Relaxed structures from a DFT study of an adatom of N on free-standing monolayer 2H-MoTe2

They can include metastable forms and reference structures, such as a clean host or a free molecule. Learned potentials proposed many of the starting structures, and made any amorphous part.

A slab (Mo36NTe72, net moment 1 μB), relaxed in HSE06:
109
Lattice="21.0747 0 0 -10.5374 18.2512 0 0 0 20" pbc="T T F"
Te 0.007 2.033 7.486
Te 17.577 2.034 7.735
Te -1.751 5.055 7.737
Te 15.799 5.068 7.741
Te 10.532 14.191 7.739
Te 8.792 17.248 7.732
Te -8.79 17.25 7.735
Te 3.478 2.037 7.775
Te 7.012 2.03 7.782
Te 10.535 2.03 7.783
Te 14.058 2.03 7.778
Te 1.747 5.037 7.775
Te 5.265 5.068 7.761
Te 8.776 5.067 7.785
Te 12.288 5.067 7.778
Te -3.509 8.111 7.762
Te 0.002 8.11 7.753
Te 3.508 8.102 7.78
Te 7.019 8.109 7.785
Te 10.532 8.109 7.776
Te 14.048 8.111 7.773
Te -5.269 11.154 7.767
Te -1.754 11.155 7.777
Te 1.758 11.151 7.786
Te 5.268 11.152 7.781
Te 8.775 11.151 7.777
Te 12.291 11.153 7.772
Te -7.024 14.2 7.762
Te -3.511 14.198 7.777
Te 0.003 14.198 7.779
Te 3.515 14.197 7.785
Te 7.029 14.202 7.776
Te -5.269 17.241 7.753
Te -1.758 17.242 7.787
Te 1.758 17.241 7.786
Te 5.269 17.239 7.755
Mo -0.007 0.164 9.45
Mo 17.578 0.01 9.525
Mo 1.583 2.942 9.508
Mo -1.617 2.953 9.453
Mo 15.841 3.059 9.537
Mo -0.008 6.078 9.536
Mo 17.556 6.057 9.523
Mo 8.813 15.231 9.535
Mo 12.266 15.218 9.522
Mo -7.036 18.248 9.537
Mo 7.003 -0.001 9.564
Mo 10.538 0.008 9.571
Mo 14.071 0 9.561
Mo 8.774 3.039 9.571
Mo 12.298 3.043 9.566
Mo 5.242 3.055 9.552
Mo 3.511 6.057 9.55
Mo 7.011 6.076 9.567
Mo 10.536 6.086 9.568
Mo 14.058 6.075 9.553
Mo -5.265 9.124 9.553
Mo -1.747 9.113 9.551
Mo 1.744 9.109 9.562
Mo 5.262 9.122 9.569
Mo 8.782 9.124 9.567
Mo 12.288 9.123 9.56
Mo -7.025 12.172 9.553
Mo -3.519 12.165 9.559
Mo 0 12.171 9.567
Mo 3.519 12.166 9.57
Mo 7.027 12.172 9.565
Mo 10.534 12.18 9.552
Mo -5.276 15.225 9.551
Mo -1.755 15.209 9.567
Mo 1.757 15.211 9.57
Mo 5.279 15.229 9.56
N -0.051 1.996 10.475
Te 3.432 2.02 11.317
Te 6.993 2.03 11.346
Te 14.089 2.038 11.335
Te 17.672 2.042 11.295
Te -1.737 4.976 11.282
Te 1.711 5.006 11.313
Te 12.302 5.071 11.349
Te 15.825 5.065 11.339
Te -3.504 8.079 11.325
Te -0.01 8.085 11.347
Te 3.498 8.085 11.345
Te 14.055 8.107 11.339
Te -1.761 11.143 11.342
Te 1.755 11.144 11.348
Te -5.274 11.151 11.344
Te 8.786 11.162 11.348
Te 12.291 11.162 11.339
Te -7.05 14.22 11.324
Te -3.525 14.198 11.342
Te 3.525 14.203 11.35
Te 7.053 14.225 11.333
Te 10.541 14.216 11.338
Te -5.298 17.243 11.347
Te -1.766 17.242 11.349
Te -8.855 17.302 11.281
Te 5.304 17.258 11.343
Te 8.849 17.325 11.292
Te 10.539 2.033 11.358
Te 5.25 5.061 11.356
Te 8.775 5.069 11.354
Te 7.02 8.108 11.353
Te 10.539 8.113 11.356
Te 5.273 11.154 11.357
Te 0 14.196 11.357
Te 1.769 17.245 11.351
Te 0.072 2.068 12.514

A slab (Mo36NTe72, charge +1, net moment 2 μB), relaxed in HSE06:
109
Lattice="21.0747 0 0 -10.5374 18.2512 0 0 0 20" pbc="T T F"
Te 0 2.095 8.112
Te -8.719 17.193 8.116
Te 8.72 17.193 8.116
Te 3.527 2.029 8.217
Te 7.032 2.022 8.228
Te 10.538 2.02 8.23
Te 14.043 2.022 8.228
Te 17.548 2.029 8.217
Te -1.764 5.062 8.226
Te 1.765 5.062 8.226
Te 5.274 5.068 8.228
Te 8.783 5.063 8.227
Te 12.292 5.063 8.227
Te 15.801 5.068 8.228
Te -3.514 8.103 8.236
Te 0 8.097 8.239
Te 3.514 8.103 8.236
Te 7.025 8.104 8.231
Te 10.538 8.102 8.227
Te 14.05 8.104 8.231
Te -5.27 11.145 8.235
Te -1.757 11.145 8.236
Te 1.758 11.145 8.236
Te 5.271 11.145 8.235
Te 8.779 11.138 8.228
Te 12.297 11.138 8.228
Te -7.03 14.18 8.225
Te -3.519 14.191 8.239
Te 0 14.189 8.235
Te 3.519 14.191 8.239
Te 7.031 14.18 8.225
Te 10.538 14.17 8.217
Te -5.265 17.238 8.225
Te -1.756 17.232 8.234
Te 1.757 17.232 8.234
Te 5.266 17.238 8.225
Mo -10.537 18.248 9.716
Mo 3.496 0.009 10.003
Mo 17.58 0.009 10.003
Mo 1.762 3.011 10.004
Mo 5.274 3.038 10.014
Mo 8.784 3.037 10.018
Mo 12.292 3.037 10.018
Mo 15.801 3.038 10.014
Mo 19.313 3.011 10.004
Mo 0 6.056 10.017
Mo 3.517 6.071 10.022
Mo 7.029 6.076 10.018
Mo 10.538 6.076 10.016
Mo 14.047 6.076 10.018
Mo 17.558 6.071 10.022
Mo -1.758 9.114 10.024
Mo 1.759 9.114 10.024
Mo 5.271 9.117 10.023
Mo 8.783 9.114 10.018
Mo 12.292 9.114 10.018
Mo 15.804 9.117 10.023
Mo -3.517 12.16 10.023
Mo 0 12.16 10.024
Mo 3.518 12.16 10.023
Mo 7.031 12.159 10.021
Mo 10.538 12.153 10.014
Mo 14.044 12.159 10.021
Mo -5.287 15.213 10.015
Mo -1.758 15.206 10.023
Mo 1.759 15.206 10.023
Mo 5.288 15.213 10.015
Mo 8.805 15.207 10.003
Mo 12.27 15.207 10.003
Mo -3.515 18.249 10.021
Mo 0 18.246 10.022
Mo 3.516 18.249 10.021
Te 3.524 2.026 11.799
Te 7.031 2.027 11.807
Te 10.538 2.024 11.808
Te 14.044 2.027 11.807
Te 17.552 2.026 11.799
Te -1.76 5.05 11.806
Te 1.761 5.05 11.806
Te 5.278 5.064 11.808
Te 8.785 5.064 11.807
Te 12.291 5.064 11.807
Te 15.797 5.064 11.808
Te -3.514 8.101 11.811
Te 0 8.092 11.805
Te 3.515 8.101 11.811
Te 7.028 8.102 11.809
Te 10.538 8.1 11.807
Te 14.047 8.102 11.809
Te -5.272 11.146 11.811
Te -1.757 11.145 11.811
Te 1.758 11.145 11.811
Te 5.272 11.146 11.811
Te 8.784 11.137 11.808
Te 12.291 11.137 11.808
Te -7.037 14.19 11.805
Te -3.523 14.194 11.804
Te 0 14.19 11.811
Te 3.523 14.194 11.804
Te 7.038 14.19 11.805
Te 10.538 14.174 11.799
Te -5.277 17.239 11.805
Te -1.757 17.233 11.81
Te 1.758 17.233 11.81
Te 5.278 17.239 11.805
N 10.538 18.243 11.794
Te 0 2.12 11.887
Te -8.694 17.178 11.888
Te 8.695 17.178 11.887

A slab (Mo36NTe72, net moment 1 μB), relaxed in HSE06:
109
Lattice="21.0747 0 0 -10.5374 18.2512 0 0 0 20" pbc="T T F"
Te 7.049 2.032 8.028
Te 10.561 2.034 8.048
Te 1.76 5.103 8.035
Te 5.284 5.089 8.029
Te 7.041 8.13 8.05
Te -5.238 17.224 8.033
Te 3.528 2.037 8.065
Te 14.082 2.027 8.117
Te 17.573 1.984 8.138
Te 0.017 2.055 8.057
Te -1.761 5.027 8.139
Te 8.802 5.082 8.058
Te 12.313 5.075 8.068
Te 15.818 5.057 8.094
Te -3.516 8.099 8.082
Te -0.011 8.109 8.06
Te 3.514 8.125 8.057
Te 10.551 8.126 8.068
Te 14.054 8.114 8.101
Te -1.766 11.147 8.078
Te -5.281 11.156 8.082
Te 1.751 11.155 8.053
Te 5.267 11.157 8.056
Te 8.796 11.181 8.118
Te 12.289 11.17 8.094
Te -7.065 14.212 8.137
Te -3.52 14.187 8.059
Te -0.001 14.19 8.053
Te 3.525 14.202 8.105
Te 7.024 14.202 8.107
Te 10.504 14.227 8.137
Te -8.75 17.24 8.056
Te -1.744 17.232 8.055
Te 1.759 17.234 8.055
Te 5.276 17.234 8.108
Te 8.841 17.271 8.395
Mo 7.033 0.01 9.828
Mo 10.547 0.007 9.839
Mo 8.796 3.037 9.829
Mo 1.755 3.106 9.832
Mo 5.312 3.067 9.816
Mo 3.526 6.086 9.829
Mo 7.028 6.099 9.83
Mo 1.744 9.131 9.843
Mo 5.279 9.13 9.841
Mo 0.005 12.17 9.848
Mo -1.757 15.196 9.841
Mo -6.971 18.218 9.832
Mo 0.255 0.148 9.936
Mo 19.337 2.975 9.93
Mo 12.289 3.054 9.86
Mo 15.844 3.055 9.909
Mo 0.029 6.098 9.859
Mo 10.558 6.096 9.851
Mo 14.057 6.07 9.876
Mo 17.544 6.089 9.889
Mo -5.253 9.134 9.875
Mo -1.757 9.113 9.862
Mo 8.789 9.115 9.861
Mo 12.286 9.139 9.876
Mo 3.505 12.141 9.855
Mo 14.045 12.149 9.888
Mo -3.524 12.173 9.861
Mo 6.983 12.16 9.877
Mo 10.569 12.194 9.908
Mo -5.242 15.227 9.858
Mo 1.73 15.217 9.854
Mo 5.278 15.214 9.908
Mo 12.244 15.259 9.929
Mo 3.486 18.219 9.876
Mo 17.441 0.013 9.986
Mo 8.731 15.096 9.985
Te 3.55 2.049 11.58
Te 7.04 2.038 11.616
Te 10.532 2.03 11.633
Te 14.036 2.029 11.646
Te -1.737 5.075 11.648
Te 1.788 5.1 11.644
Te 5.286 5.077 11.617
Te 8.784 5.071 11.612
Te 0.007 8.118 11.649
Te 3.515 8.111 11.616
Te 7.024 8.106 11.635
Te 1.744 11.145 11.642
Te 8.776 11.142 11.646
Te -1.754 11.155 11.635
Te -7.01 14.21 11.647
Te -3.503 14.199 11.647
Te -0.014 14.19 11.641
Te 3.476 14.175 11.639
Te -5.227 17.249 11.643
Te -1.755 17.24 11.614
Te 17.563 2.036 11.745
Te 0.09 2.113 11.727
Te 12.289 5.072 11.655
Te 15.803 5.083 11.689
Te -3.505 8.119 11.669
Te 10.537 8.107 11.655
Te 14.053 8.114 11.65
Te 5.241 11.12 11.656
Te 12.304 11.145 11.689
Te -5.258 11.157 11.668
Te 6.941 14.094 11.737
Te 10.545 14.193 11.744
Te 1.713 17.23 11.654
Te 5.139 17.215 11.736
Te -8.665 17.272 11.727
N 10.086 17.99 11.894
Te 8.367 16.996 11.972

A slab (Mo36NTe72, net moment 1 μB), relaxed in HSE06:
109
Lattice="21.0747 0 0 -10.5374 18.2512 0 0 0 20" pbc="T T F"
Te -1.77 5.135 8.039
Te 1.771 5.134 8.04
Te 3.508 1.998 8.124
Te 7.018 2.011 8.118
Te 10.537 2.018 8.124
Te 14.057 2.011 8.117
Te 17.567 1.999 8.123
Te 0 2.109 8.118
Te 8.779 5.046 8.093
Te 12.296 5.046 8.093
Te 5.262 5.05 8.107
Te 15.813 5.051 8.106
Te -3.518 8.144 8.061
Te 3.519 8.144 8.062
Te 7.022 8.097 8.076
Te 10.538 8.087 8.083
Te 14.053 8.097 8.076
Te 0.001 8.158 8.073
Te 8.777 11.134 8.087
Te 12.298 11.134 8.087
Te -5.268 11.166 8.088
Te -1.758 11.195 8.08
Te 1.76 11.195 8.08
Te 5.269 11.166 8.088
Te -7.03 14.194 8.106
Te -3.533 14.23 8.123
Te 0.001 14.231 8.117
Te 3.535 14.23 8.123
Te 7.032 14.195 8.107
Te 10.538 14.16 8.113
Te -1.774 17.253 8.131
Te 1.775 17.253 8.131
Te -8.826 17.226 8.166
Te 8.827 17.226 8.164
Te -5.332 17.26 8.176
Te 5.333 17.261 8.176
Mo 0 6.115 9.842
Mo -0.001 0.047 9.907
Mo 7.013 0.01 9.929
Mo 14.063 0.011 9.929
Mo 5.265 3.017 9.903
Mo 8.771 3.036 9.902
Mo 12.304 3.036 9.902
Mo 15.81 3.018 9.903
Mo -1.818 3.164 9.856
Mo 1.818 3.163 9.858
Mo -3.497 6.132 9.858
Mo 3.498 6.131 9.858
Mo 7.029 6.079 9.873
Mo 10.538 6.062 9.876
Mo 14.047 6.08 9.873
Mo -5.27 9.128 9.863
Mo 5.271 9.128 9.863
Mo 8.777 9.103 9.866
Mo 12.299 9.103 9.866
Mo -1.769 9.162 9.856
Mo 1.77 9.162 9.856
Mo 10.538 12.124 9.881
Mo -3.514 12.182 9.882
Mo 0.001 12.186 9.88
Mo 3.515 12.182 9.882
Mo 7.028 12.153 9.881
Mo 14.048 12.153 9.88
Mo 8.798 15.131 9.929
Mo 12.279 15.129 9.929
Mo -5.301 15.203 9.924
Mo -1.766 15.225 9.91
Mo 1.767 15.225 9.91
Mo 5.302 15.204 9.924
Mo 0 18.248 9.916
Mo 3.432 -0.001 9.979
Mo 17.644 0 9.979
Te -0.001 2.219 11.559
Te 5.252 5.087 11.648
Te 15.823 5.087 11.647
Te 0 8.147 11.627
Te 7.019 2.04 11.707
Te 10.538 2.034 11.689
Te 14.056 2.04 11.707
Te 3.481 2.075 11.702
Te 17.594 2.075 11.702
Te 8.777 5.073 11.673
Te 12.299 5.073 11.672
Te -1.757 5.154 11.663
Te 1.757 5.154 11.663
Te -3.511 8.142 11.654
Te 3.512 8.142 11.654
Te 7.019 8.104 11.656
Te 10.538 8.094 11.653
Te 14.056 8.104 11.656
Te -5.264 11.142 11.66
Te 5.265 11.142 11.661
Te 8.777 11.111 11.663
Te 12.298 11.111 11.663
Te -1.756 11.168 11.664
Te 1.757 11.168 11.664
Te -7.016 14.13 11.713
Te 7.018 14.132 11.713
Te 10.538 14.104 11.709
Te -3.519 14.194 11.69
Te 0.001 14.201 11.683
Te 3.52 14.194 11.69
Te -5.289 17.237 11.72
Te -1.76 17.242 11.706
Te 1.761 17.242 11.706
Te 5.291 17.238 11.72
Te -8.696 17.02 11.908
Te 8.701 17.023 11.907
N 10.541 17.896 11.961

A slab (Mo36NTe72, charge -1, net moment 2 μB), relaxed in HSE06:
109
Lattice="21.0747 0 0 -10.5374 18.2512 0 0 0 20" pbc="T T F"
Te 7.053 2.044 8.048
Te 10.57 2.052 8.045
Te 5.295 5.107 8.045
Te -0.004 14.171 8.041
Te -1.722 17.227 8.029
Te 1.743 17.23 8.041
Te 14.093 2.03 8.149
Te 3.529 2.06 8.105
Te 1.763 5.094 8.084
Te 8.816 5.107 8.056
Te 12.321 5.098 8.084
Te 15.822 5.069 8.127
Te -3.512 8.09 8.106
Te -0.014 8.092 8.082
Te 3.508 8.122 8.053
Te 7.055 8.149 8.06
Te 14.053 8.133 8.122
Te 10.56 8.168 8.105
Te -5.276 11.148 8.12
Te -1.764 11.13 8.08
Te 1.74 11.138 8.052
Te 5.253 11.144 8.068
Te -6.981 14.183 8.098
Te -3.5 14.177 8.082
Te 3.501 14.191 8.122
Te 6.95 14.177 8.083
Te -5.204 17.212 8.055
Te 5.231 17.211 8.121
Te 0.026 2.023 8.192
Te 17.581 1.994 8.199
Te -1.754 5.004 8.199
Te 8.798 11.226 8.156
Te 12.283 11.225 8.161
Te 10.508 14.328 8.333
Te -8.746 17.248 8.318
Te 8.803 17.287 8.581
Mo 10.545 0.01 9.826
Mo 5.314 3.094 9.837
Mo 8.813 3.063 9.826
Mo 3.539 6.115 9.845
Mo 7.049 6.117 9.836
Mo 5.265 9.115 9.844
Mo 0 12.157 9.849
Mo -1.725 15.203 9.837
Mo 1.697 15.214 9.85
Mo -3.445 18.241 9.823
Mo 3.729 0.045 9.896
Mo 1.812 3.145 9.925
Mo 12.289 3.067 9.866
Mo 15.845 3.076 9.946
Mo 0.034 6.104 9.902
Mo 10.559 6.114 9.863
Mo 14.057 6.092 9.9
Mo 17.548 6.097 9.925
Mo -5.247 9.12 9.902
Mo -1.752 9.114 9.88
Mo 1.746 9.127 9.851
Mo 8.777 9.151 9.885
Mo 12.309 9.165 9.912
Mo 3.478 12.123 9.86
Mo -6.986 12.185 9.936
Mo -3.492 12.156 9.877
Mo 6.939 12.158 9.907
Mo -5.216 15.2 9.893
Mo 5.238 15.188 9.942
Mo 3.444 18.194 9.884
Mo 17.291 0.037 10.033
Mo 19.331 3 10.023
Mo 10.543 12.192 9.982
Mo -8.55 15.131 10.028
Mo 8.476 14.984 10.084
Mo 0.233 0.22 10.242
N 9.916 17.548 11.472
Te 7.067 2.042 11.602
Te 10.534 2.037 11.626
Te 14.02 2.025 11.65
Te 5.309 5.104 11.627
Te 8.794 5.084 11.622
Te 3.515 8.121 11.634
Te 7.022 8.115 11.644
Te -0.017 14.176 11.645
Te 3.414 14.155 11.644
Te -1.721 17.239 11.62
Te 3.609 2.09 11.654
Te -1.741 5.112 11.705
Te 12.285 5.082 11.666
Te 15.795 5.101 11.721
Te 1.821 5.161 11.693
Te -3.495 8.125 11.697
Te 0.013 8.131 11.671
Te 10.537 8.13 11.667
Te 14.058 8.124 11.686
Te -5.225 11.14 11.69
Te -1.738 11.147 11.656
Te 1.73 11.134 11.65
Te 5.2 11.085 11.663
Te 8.746 11.158 11.695
Te 12.316 11.174 11.73
Te -3.447 14.191 11.652
Te -5.116 17.243 11.677
Te 1.671 17.223 11.656
Te 17.538 2.048 11.804
Te -6.859 14.148 11.809
Te 10.549 14.279 11.759
Te -8.413 17.245 11.773
Te 5.023 17.191 11.788
Te 0.123 2.279 11.888
Te 6.787 13.992 11.866
Te 8.143 16.936 11.971

A slab (Mo36NTe72, charge -1), relaxed in HSE06:
109
Lattice="21.0747 0 0 -10.5374 18.2512 0 0 0 20" pbc="T T F"
Te -1.765 5.095 7.982
Te 1.766 5.093 7.985
Te 8.78 5.052 8.045
Te 12.294 5.052 8.044
Te -3.516 8.124 8.008
Te 0.001 8.124 8.037
Te 3.516 8.123 8.01
Te 7.025 8.104 8.026
Te 14.049 8.105 8.024
Te -1.753 11.169 8.023
Te 1.754 11.169 8.024
Te 8.781 11.165 8.034
Te 12.293 11.165 8.033
Te -6.99 14.19 8.025
Te 6.99 14.189 8.023
Te 0 1.995 8.147
Te 3.519 1.997 8.058
Te 7.024 2.007 8.066
Te 10.537 2.017 8.088
Te 14.049 2.007 8.063
Te 17.554 1.999 8.052
Te 5.263 5.046 8.075
Te 15.811 5.048 8.071
Te 10.537 8.108 8.056
Te -5.264 11.16 8.057
Te 5.264 11.159 8.057
Te -3.508 14.21 8.057
Te 0 14.21 8.074
Te 3.508 14.209 8.056
Te -8.787 17.242 8.088
Te -1.768 17.243 8.077
Te 1.768 17.243 8.077
Te 5.318 17.245 8.149
Te 8.786 17.242 8.083
Te 10.539 14.246 8.154
Te -5.319 17.245 8.154
Mo 1.846 3.137 9.811
Mo 19.226 3.137 9.807
Mo -3.476 6.118 9.808
Mo 0 6.065 9.792
Mo 3.476 6.117 9.811
Mo 7.041 6.091 9.827
Mo 10.537 6.061 9.831
Mo 14.034 6.091 9.825
Mo -1.777 9.145 9.806
Mo 1.777 9.145 9.807
Mo 5.265 9.103 9.815
Mo 8.759 9.134 9.821
Mo 12.315 9.134 9.82
Mo 15.81 9.103 9.813
Mo 10.538 12.125 9.835
Mo -3.484 12.176 9.831
Mo 0 12.152 9.828
Mo 3.485 12.176 9.831
Mo 7.033 12.176 9.832
Mo 14.042 12.174 9.831
Mo 3.426 0.022 9.93
Mo 7.04 0.012 9.881
Mo 14.037 0.012 9.879
Mo 17.646 0.022 9.924
Mo 5.272 2.998 9.856
Mo 8.763 3.044 9.855
Mo 12.311 3.044 9.854
Mo 15.802 2.999 9.852
Mo -5.266 15.146 9.87
Mo 5.267 15.147 9.868
Mo -8.633 15.211 9.88
Mo -1.766 15.215 9.858
Mo 1.767 15.216 9.858
Mo 8.633 15.211 9.878
Mo 10.536 18.104 9.877
Mo 0 18.231 9.867
Te -0.003 2.103 11.452
Te 10.538 2.031 11.629
Te -1.751 5.114 11.62
Te 1.749 5.115 11.622
Te 5.252 5.082 11.587
Te 8.778 5.078 11.629
Te 12.298 5.078 11.628
Te 15.823 5.082 11.584
Te -3.508 8.122 11.608
Te 0 8.114 11.563
Te 3.508 8.122 11.61
Te 7.021 8.112 11.614
Te 10.538 8.116 11.589
Te 14.055 8.112 11.612
Te -5.259 11.137 11.592
Te -1.75 11.143 11.618
Te 1.751 11.144 11.619
Te 5.259 11.138 11.592
Te 8.78 11.144 11.623
Te 12.295 11.143 11.623
Te 0.001 14.18 11.623
Te 3.496 14.175 11.649
Te 10.537 14.203 11.568
Te -5.279 17.216 11.643
Te 5.283 17.216 11.641
Te 7.025 2.034 11.664
Te 14.051 2.034 11.662
Te 3.495 2.069 11.67
Te 17.578 2.068 11.666
Te -6.973 14.129 11.689
Te 6.974 14.133 11.688
Te -3.494 14.173 11.651
Te -1.754 17.229 11.662
Te 1.757 17.23 11.66
Te -8.66 17.043 11.885
Te 8.679 17.053 11.869
N 10.553 17.82 12.018

A slab (Mo36NTe72, charge -2, net moment 1 μB), relaxed in HSE06:
109
Lattice="21.0747 0 0 -10.5374 18.2512 0 0 0 20" pbc="T T F"
Te 7.037 2.024 8.1
Te 10.56 2.029 8.133
Te -0.023 2.069 8.094
Te 1.751 5.128 8.086
Te 5.27 5.083 8.102
Te -0.01 8.13 8.133
Te 7.037 8.133 8.136
Te 1.752 11.158 8.141
Te 5.264 11.159 8.143
Te -3.5 14.175 8.132
Te 0.002 14.188 8.139
Te -8.753 17.193 8.093
Te -5.219 17.202 8.083
Te 1.757 17.229 8.14
Te 3.478 2.009 8.185
Te 14.088 2.038 8.213
Te 17.557 2.043 8.157
Te -1.754 5.05 8.237
Te 8.793 5.078 8.154
Te 12.311 5.079 8.151
Te 15.817 5.088 8.168
Te -3.508 8.113 8.163
Te 3.51 8.123 8.154
Te 10.553 8.125 8.153
Te 14.063 8.12 8.193
Te -5.265 11.155 8.163
Te -1.758 11.151 8.169
Te 8.809 11.185 8.217
Te 12.314 11.155 8.17
Te -7.039 14.204 8.236
Te 3.5 14.188 8.171
Te 7.011 14.204 8.205
Te 10.548 14.185 8.159
Te -1.747 17.228 8.15
Te 5.263 17.221 8.199
Te 8.819 17.261 8.552
Mo 7.011 0.007 9.905
Mo 10.547 0.005 9.923
Mo 8.785 3.018 9.909
Mo 5.315 3.068 9.883
Mo 12.28 3.064 9.942
Mo 1.662 3.171 9.895
Mo 0.059 6.138 9.935
Mo 3.511 6.065 9.909
Mo 7.006 6.1 9.911
Mo 10.56 6.098 9.935
Mo -1.751 9.117 9.948
Mo 1.732 9.141 9.928
Mo 5.278 9.133 9.926
Mo 8.794 9.105 9.945
Mo 3.495 12.145 9.944
Mo -3.516 12.175 9.947
Mo 0.01 12.173 9.937
Mo -5.19 15.232 9.933
Mo -1.755 15.18 9.926
Mo 1.727 15.205 9.942
Mo -6.956 18.106 9.892
Mo 0.342 0.193 9.95
Mo 17.375 0.17 10.047
Mo 19.311 2.967 9.999
Mo 15.863 3.106 9.984
Mo 14.056 6.076 9.96
Mo 17.533 6.117 9.971
Mo -5.236 9.144 9.962
Mo 12.29 9.136 9.961
Mo 6.978 12.149 9.959
Mo 14.066 12.125 9.971
Mo 10.621 12.187 9.987
Mo 5.208 15.178 9.991
Mo 12.23 15.239 9.999
Mo 3.471 18.22 9.955
Mo 8.84 14.97 10.051
Te 3.494 2.017 11.576
Te 7.016 2.032 11.693
Te 10.529 2.028 11.714
Te 14.051 2.04 11.708
Te -1.723 5.084 11.701
Te 1.768 5.103 11.743
Te 5.268 5.059 11.695
Te 8.772 5.064 11.681
Te 12.288 5.073 11.739
Te 0.008 8.13 11.74
Te 3.51 8.102 11.687
Te 7.021 8.105 11.717
Te 10.538 8.105 11.74
Te 14.061 8.118 11.729
Te 1.746 11.144 11.731
Te 5.244 11.124 11.741
Te -1.748 11.157 11.719
Te 8.792 11.151 11.712
Te -6.992 14.216 11.701
Te -3.491 14.193 11.739
Te -0.014 14.191 11.73
Te 3.455 14.163 11.748
Te -5.23 17.23 11.739
Te -1.765 17.24 11.685
Te 1.716 17.231 11.737
Te 0.044 2.075 11.794
Te 15.805 5.107 11.777
Te -3.496 8.128 11.759
Te 12.326 11.135 11.779
Te -5.245 11.158 11.759
Te 6.952 14.109 11.797
Te 5.151 17.22 11.797
Te -8.704 17.252 11.79
Te 17.556 2.094 11.865
Te 10.596 14.16 11.867
Te 8.39 17.019 11.917
N 10.124 18.019 11.895

A slab (Mo36NTe72, charge +2, net moment 1 μB), relaxed in rev-vdW-DF2:
109
Lattice="21.2289 0 0 -10.6145 18.3848 0 0 0 20" pbc="T T F"
Te 0 2.046 8.051
Te 3.527 2.048 8.105
Te 10.613 2.047 8.093
Te 17.699 2.049 8.102
Te 7.068 2.051 8.107
Te 14.159 2.051 8.108
Te -1.767 5.077 8.138
Te 1.767 5.078 8.137
Te 5.305 5.108 8.099
Te 8.844 5.108 8.092
Te 12.383 5.108 8.093
Te 15.923 5.108 8.098
Te -3.537 8.162 8.11
Te 0.001 8.154 8.116
Te 3.538 8.162 8.111
Te 7.075 8.166 8.1
Te 10.614 8.164 8.09
Te 14.153 8.167 8.1
Te -5.314 11.232 8.102
Te -1.772 11.232 8.109
Te 1.773 11.232 8.109
Te 5.315 11.233 8.103
Te 8.849 11.225 8.103
Te 12.38 11.225 8.102
Te -7.099 14.3 8.113
Te -3.553 14.306 8.113
Te 0.001 14.302 8.101
Te 3.554 14.306 8.115
Te 7.1 14.301 8.114
Te 10.614 14.279 8.078
Te -8.835 17.352 8.078
Te -5.315 17.376 8.097
Te -1.772 17.37 8.101
Te 1.772 17.37 8.102
Te 5.316 17.377 8.1
Te 8.837 17.355 8.085
Mo 0.006 0.034 9.81
Mo 3.534 0.03 9.924
Mo 7.067 0.004 9.914
Mo 10.614 0.01 9.911
Mo 14.162 0.005 9.915
Mo 17.692 0.038 9.925
Mo 19.493 2.998 9.949
Mo 5.29 3.074 9.921
Mo 8.847 3.071 9.909
Mo 12.379 3.071 9.909
Mo 15.939 3.075 9.921
Mo 0.001 6.111 9.934
Mo 3.551 6.117 9.927
Mo 7.077 6.122 9.912
Mo 10.613 6.127 9.906
Mo 14.151 6.122 9.912
Mo 17.677 6.117 9.926
Mo -1.769 9.184 9.921
Mo 1.77 9.184 9.922
Mo 5.311 9.19 9.917
Mo 8.852 9.181 9.911
Mo 12.377 9.181 9.91
Mo 15.918 9.19 9.916
Mo 7.088 12.25 9.919
Mo 14.142 12.25 9.918
Mo -3.551 12.255 9.916
Mo 0 12.26 9.916
Mo 3.551 12.255 9.917
Mo 10.616 12.26 9.918
Mo -5.334 15.343 9.916
Mo -1.771 15.328 9.913
Mo 1.771 15.328 9.914
Mo 5.336 15.344 9.918
Mo 8.908 15.314 9.923
Mo 12.322 15.316 9.921
Mo 1.731 3.002 9.951
Te 10.613 2.048 11.724
Te 7.081 2.052 11.721
Te 14.146 2.054 11.721
Te -1.78 5.104 11.739
Te 1.78 5.106 11.741
Te 5.321 5.111 11.74
Te 8.849 5.108 11.725
Te 12.378 5.108 11.724
Te 15.906 5.112 11.74
Te -3.543 8.172 11.732
Te 0 8.17 11.738
Te 3.543 8.172 11.733
Te 7.081 8.165 11.725
Te 10.614 8.16 11.727
Te 14.148 8.166 11.724
Te -5.312 11.232 11.73
Te -1.772 11.238 11.726
Te 1.772 11.238 11.727
Te 5.313 11.232 11.732
Te 8.849 11.215 11.727
Te 12.381 11.215 11.727
Te -7.09 14.294 11.726
Te -3.548 14.306 11.718
Te 0 14.304 11.727
Te 3.548 14.306 11.719
Te 7.092 14.293 11.729
Te -5.298 17.372 11.739
Te -1.768 17.369 11.723
Te 1.766 17.37 11.723
Te 5.297 17.374 11.741
Te 3.553 2.05 11.757
Te 17.673 2.054 11.76
Te 10.616 14.263 11.766
Te -8.738 17.309 11.78
Te 8.737 17.313 11.781
N -0.002 0.105 11.881
Te -0.003 2.237 11.949
